Relaxed point defects in K3Na2In4I9 (Immm)

Each is one defect in a periodic cell, named by the atoms that it adds and removes. Nearby atoms may have rearranged, and its site needn't be the most stable one. Unless it was free, the lattice is the bulk crystal's, which may come from another functional.

One interstitial H atom (HI36In16K12Na8, charge +1), loosely relaxed in r2SCAN+rVV10:
73
Lattice="0 9.6191 0 9.5858 4.8095 0 2.3965 2.4048 -29.6579" pbc="T T T"
I 4.786 4.824 -29.55
K 7.179 7.231 -29.645
K 11.969 7.233 -29.647
I 4.783 9.644 -29.593
I 9.569 9.645 -29.595
K 11.972 12.042 -29.649
I 9.569 14.442 -29.539
Na 4.721 9.503 -26.487
Na 9.646 9.512 -26.488
Na 4.719 5.017 -26.435
Na 9.644 14.625 -26.425
I 2.421 2.491 -26.157
I 2.347 7.294 -26.155
I 7.183 7.294 -26.185
I 7.173 12.088 -26.139
I 4.765 4.888 -23.382
I 4.842 9.754 -23.381
I 9.483 9.807 -23.385
I 9.602 14.556 -23.361
In 7.154 11.559 -23.305
In 2.361 2.46 -22.822
In 2.395 7.235 -22.828
In 7.152 7.068 -22.627
In 7.197 13.322 -21.15
H 7.152 5.421 -20.838
In 2.464 4.897 -20.144
In 7.214 9.44 -20.06
In 2.394 9.67 -20.128
I 4.753 7.314 -19.832
I 9.63 7.376 -19.84
I 4.883 12.165 -19.761
I 9.511 12.235 -19.759
I 2.382 4.861 -16.886
I 2.445 9.66 -16.863
I 7.211 9.669 -16.835
I 7.208 4.826 -16.584
K 4.848 7.213 -16.41
K 9.573 7.213 -16.419
K 4.819 12.091 -16.312
K 9.59 12.089 -16.298
K 2.419 4.842 -13.168
K 7.194 9.644 -13.172
K 2.384 9.65 -13.172
K 7.196 4.849 -13.075
I 4.781 7.26 -12.924
I 9.61 7.263 -12.929
I 4.788 12.038 -12.849
I 9.598 12.036 -12.836
I 2.412 4.826 -9.798
I 2.389 9.632 -9.807
I 7.195 9.633 -9.807
I 7.196 4.825 -9.737
In 4.8 7.235 -9.357
In 9.605 7.238 -9.353
In 4.793 12.024 -9.34
In 9.602 12.026 -9.333
In 4.796 9.623 -6.758
In 4.792 4.808 -6.739
In 9.586 9.626 -6.745
In 9.582 14.427 -6.741
I 2.39 2.401 -6.255
I 2.401 7.214 -6.255
I 7.189 7.224 -6.255
I 7.187 12.02 -6.249
I 4.783 4.798 -3.36
I 4.784 9.622 -3.381
I 9.579 9.613 -3.365
I 9.576 14.42 -3.36
Na 2.386 2.41 -3.22
Na 2.386 7.212 -3.224
Na 7.177 7.212 -3.225
Na 7.181 12.026 -3.215
K 4.78 9.637 -0.018

One interstitial H atom (HI36In16K12Na8, charge -1), relaxed in r2SCAN+rVV10:
73
Lattice="0 9.6191 0 9.5858 4.8095 0 2.3965 2.4048 -29.6579" pbc="T T T"
Na 4.874 4.82 -26.6
Na 9.524 14.419 -26.601
Na 4.878 9.623 -26.493
Na 9.5 9.628 -26.486
I 2.401 2.41 -26.382
I 2.395 7.217 -26.363
I 7.193 7.202 -26.395
I 7.198 12.053 -26.401
I 4.68 4.795 -23.596
I 9.695 14.466 -23.598
I 4.701 9.622 -23.493
I 9.675 9.623 -23.486
In 2.399 2.41 -23.037
In 2.393 7.222 -22.976
In 7.194 6.708 -22.614
In 7.182 12.542 -22.618
H 7.188 4.814 -21.615
In 7.183 9.622 -21.139
In 2.393 4.792 -20.428
In 2.382 9.636 -20.425
I 4.809 7.197 -19.931
I 9.61 7.202 -19.906
I 4.757 12.036 -19.916
I 9.555 12.048 -19.932
In 7.182 4.814 -19.495
I 2.386 4.799 -16.728
I 2.408 9.614 -16.73
I 7.192 9.614 -16.58
K 4.831 7.194 -16.517
K 9.552 7.194 -16.496
K 4.832 12.034 -16.506
K 9.555 12.034 -16.517
I 7.193 4.803 -15.945
K 2.417 4.82 -13.259
K 2.374 9.625 -13.258
K 7.19 9.627 -13.189
I 4.773 7.244 -12.772
I 9.609 7.246 -12.775
I 4.77 12.009 -12.78
I 9.605 12.011 -12.775
K 7.189 4.819 -12.738
I 2.432 4.825 -9.844
I 2.353 9.612 -9.839
I 7.185 9.623 -9.804
I 7.191 4.819 -9.513
In 4.761 7.263 -9.403
In 9.632 7.268 -9.403
In 4.745 11.976 -9.406
In 9.618 11.978 -9.405
In 4.794 4.821 -6.769
In 4.806 9.602 -6.781
In 9.566 9.618 -6.775
In 9.58 14.417 -6.767
I 2.396 2.402 -6.3
I 2.389 7.21 -6.283
I 7.175 11.984 -6.263
I 7.192 7.249 -6.241
I 4.789 4.811 -3.45
I 4.771 9.614 -3.467
I 9.593 9.615 -3.454
I 9.58 14.427 -3.445
Na 2.392 2.408 -3.274
Na 2.387 7.208 -3.256
Na 7.185 12.025 -3.263
Na 7.183 7.215 -3.222
I 2.397 2.405 -0.149
K 4.793 4.811 -0.066
K 9.585 4.811 -0.058
I 2.394 7.213 -0.105
I 7.189 7.217 -0.094
K 4.789 9.617 -0.078
I 7.194 12.02 -0.146
K 9.588 9.617 -0.048

One interstitial H atom (HI36In16K12Na8, atomic moments summing to 0.6 μB), loosely relaxed in r2SCAN+rVV10:
73
Lattice="0 9.6191 0 9.5858 4.8095 0 2.3965 2.4048 -29.6579" pbc="T T T"
Na 4.815 4.822 -26.589
Na 9.583 14.428 -26.587
Na 4.856 9.625 -26.429
Na 9.548 9.639 -26.425
I 2.403 2.417 -26.291
I 2.405 7.228 -26.283
I 7.192 7.185 -26.304
I 7.205 12.062 -26.303
I 4.672 4.798 -23.54
I 9.711 14.442 -23.541
I 4.788 9.632 -23.37
I 9.591 9.612 -23.366
In 2.397 2.407 -23.001
In 7.169 6.85 -22.868
In 2.399 7.218 -22.939
In 7.214 12.396 -22.868
H 7.189 4.813 -21.699
In 7.191 9.621 -20.824
In 2.474 4.725 -20.301
In 2.307 9.699 -20.301
I 4.9 7.037 -19.879
I 9.471 12.205 -19.876
In 7.188 4.812 -19.763
I 9.462 7.105 -19.839
I 4.915 12.13 -19.846
I 2.415 4.802 -16.813
I 2.387 9.625 -16.814
I 7.191 9.621 -16.654
K 4.791 7.232 -16.455
I 7.188 4.807 -16.409
K 9.582 7.233 -16.407
K 4.798 11.998 -16.415
K 9.587 11.996 -16.448
K 2.399 4.817 -13.261
K 2.386 9.627 -13.259
K 7.185 9.628 -13.163
K 7.186 4.818 -13.03
I 4.776 7.225 -12.895
I 9.593 7.234 -12.871
I 4.774 12.022 -12.877
I 9.591 12.029 -12.892
I 2.404 4.813 -9.849
I 2.388 9.611 -9.846
I 7.187 9.615 -9.809
I 7.192 4.813 -9.729
In 4.776 7.224 -9.408
In 9.611 7.229 -9.392
In 4.771 12.009 -9.399
In 9.601 12.008 -9.403
In 4.799 4.814 -6.769
In 4.796 9.605 -6.772
In 9.581 9.615 -6.766
In 9.582 14.419 -6.772
I 2.399 2.401 -6.307
I 2.392 7.207 -6.288
I 7.192 7.217 -6.275
I 7.183 12.008 -6.292
I 4.784 4.81 -3.44
I 4.781 9.612 -3.446
I 9.582 9.612 -3.441
I 9.581 14.423 -3.443
Na 2.389 2.405 -3.279
Na 7.182 12.032 -3.263
Na 2.386 7.214 -3.229
Na 7.181 7.215 -3.225
I 2.39 2.41 -0.091
I 7.177 12.027 -0.087
K 4.783 4.82 -0.037
K 9.576 4.815 -0.034
I 2.385 7.222 -0.008
I 7.183 7.219 -0.002
K 4.782 9.619 -0.041
K 9.576 9.625 -0.025
